Relaxed structures: P63/mmc BN(0001) on Pm-3m CsAu(110)

14 cells of BN(0001) on 3 of CsAu(110), with [1-100] along [001]; the film is strained by +2.0% and −2.9% in the plane and +0.4% along its normal. The learned potential PET-MAD placed the film on the substrate, for up to three pairs of terminations. DFT then relaxed up to 6 Å on each side of the interface, with the rest of the substrate held and the rest of the film rigid, and the same atoms of each slab alone.

The strained slab of P63/mmc BN(0001) alone (84 B and 84 N atoms), relaxed in r2SCAN+rVV10:
168
Lattice="4.2097 0 0 0 17.8605 0 0 0 30.24" pbc="T T F"
B 0.908 0.722 6.805
N 3.7 0.722 6.807
N 1.595 1.997 6.807
B 3.013 1.998 6.805
B 0.908 3.273 6.805
N 3.7 3.273 6.807
N 1.595 4.549 6.807
B 3.013 4.549 6.805
B 0.908 5.825 6.805
N 3.7 5.825 6.807
N 1.595 7.1 6.807
B 3.013 7.1 6.805
B 0.908 8.376 6.805
N 3.7 8.376 6.807
N 1.595 9.652 6.807
B 3.013 9.652 6.805
B 0.908 10.928 6.805
N 3.7 10.928 6.807
N 1.595 12.203 6.807
B 3.013 12.204 6.805
B 0.908 13.479 6.805
N 3.7 13.479 6.807
N 1.595 14.755 6.807
B 3.013 14.755 6.805
B 0.908 16.031 6.805
N 3.7 16.031 6.807
N 1.595 17.306 6.807
B 3.013 17.306 6.805
N 0.936 0.738 10.147
B 3.727 0.738 10.147
B 1.622 2.014 10.147
N 3.041 2.014 10.147
N 0.936 3.29 10.147
B 3.727 3.29 10.147
B 1.622 4.566 10.147
N 3.041 4.565 10.147
N 0.936 5.841 10.147
B 3.727 5.841 10.147
B 1.622 7.117 10.147
N 3.041 7.117 10.147
N 0.936 8.393 10.147
B 3.727 8.393 10.147
B 1.622 9.668 10.147
N 3.041 9.668 10.147
N 0.936 10.944 10.147
B 3.727 10.944 10.147
B 1.622 12.22 10.147
N 3.041 12.22 10.147
N 0.936 13.496 10.147
B 3.727 13.496 10.147
B 1.622 14.771 10.147
N 3.041 14.771 10.147
N 0.936 16.047 10.147
B 3.727 16.047 10.147
B 1.622 17.323 10.147
N 3.041 17.323 10.147
B 0.918 0.735 13.496
N 3.71 0.735 13.497
N 1.605 2.01 13.497
B 3.023 2.01 13.496
B 0.918 3.286 13.496
N 3.71 3.286 13.497
N 1.605 4.562 13.497
B 3.023 4.562 13.496
B 0.918 5.838 13.496
N 3.71 5.838 13.497
N 1.605 7.113 13.497
B 3.023 7.114 13.496
B 0.918 8.389 13.496
N 3.71 8.389 13.497
N 1.605 9.665 13.497
B 3.023 9.665 13.496
B 0.918 10.941 13.496
N 3.71 10.94 13.497
N 1.605 12.216 13.497
B 3.023 12.216 13.496
B 0.918 13.492 13.496
N 3.71 13.492 13.497
N 1.605 14.768 13.497
B 3.023 14.768 13.496
B 0.918 16.044 13.496
N 3.71 16.044 13.497
N 1.605 17.319 13.497
B 3.023 17.32 13.496
N 0.922 0.734 16.747
B 3.713 0.734 16.745
B 1.608 2.01 16.745
N 3.027 2.009 16.747
N 0.922 3.285 16.747
B 3.713 3.285 16.745
B 1.608 4.561 16.745
N 3.027 4.561 16.747
N 0.922 5.837 16.747
B 3.713 5.837 16.745
B 1.608 7.112 16.745
N 3.027 7.112 16.747
N 0.922 8.388 16.747
B 3.713 8.388 16.745
B 1.608 9.664 16.745
N 3.027 9.664 16.747
N 0.922 10.94 16.747
B 3.713 10.94 16.745
B 1.608 12.216 16.745
N 3.027 12.215 16.747
N 0.922 13.491 16.747
B 3.713 13.491 16.745
B 1.608 14.767 16.745
N 3.027 14.767 16.747
N 0.922 16.043 16.747
B 3.713 16.043 16.745
B 1.608 17.319 16.745
N 3.027 17.318 16.747
B 0.9 0.721 20.09
N 3.691 0.722 20.09
N 1.586 1.998 20.09
B 3.005 1.997 20.09
B 0.9 3.273 20.09
N 3.691 3.273 20.09
N 1.586 4.549 20.09
B 3.005 4.549 20.09
B 0.9 5.824 20.09
N 3.691 5.825 20.09
N 1.586 7.101 20.09
B 3.005 7.1 20.09
B 0.9 8.376 20.09
N 3.691 8.376 20.09
N 1.586 9.652 20.09
B 3.005 9.652 20.09
B 0.9 10.927 20.09
N 3.691 10.928 20.09
N 1.586 12.204 20.09
B 3.005 12.203 20.09
B 0.9 13.479 20.09
N 3.691 13.479 20.09
N 1.586 14.755 20.09
B 3.005 14.755 20.09
B 0.9 16.03 20.09
N 3.691 16.031 20.09
N 1.586 17.307 20.09
B 3.005 17.306 20.09
N 0.949 0.726 23.434
B 3.74 0.726 23.435
B 1.636 2.002 23.435
N 3.054 2.002 23.434
N 0.949 3.278 23.434
B 3.74 3.278 23.435
B 1.636 4.554 23.435
N 3.054 4.554 23.434
N 0.949 5.829 23.434
B 3.74 5.829 23.435
B 1.636 7.105 23.435
N 3.054 7.105 23.434
N 0.949 8.381 23.434
B 3.74 8.381 23.435
B 1.636 9.657 23.435
N 3.054 9.657 23.434
N 0.949 10.932 23.434
B 3.74 10.932 23.435
B 1.636 12.208 23.435
N 3.054 12.208 23.434
N 0.949 13.484 23.434
B 3.74 13.484 23.435
B 1.636 14.76 23.435
N 3.054 14.76 23.434
N 0.949 16.035 23.434
B 3.74 16.035 23.435
B 1.636 17.311 23.435
N 3.054 17.311 23.434
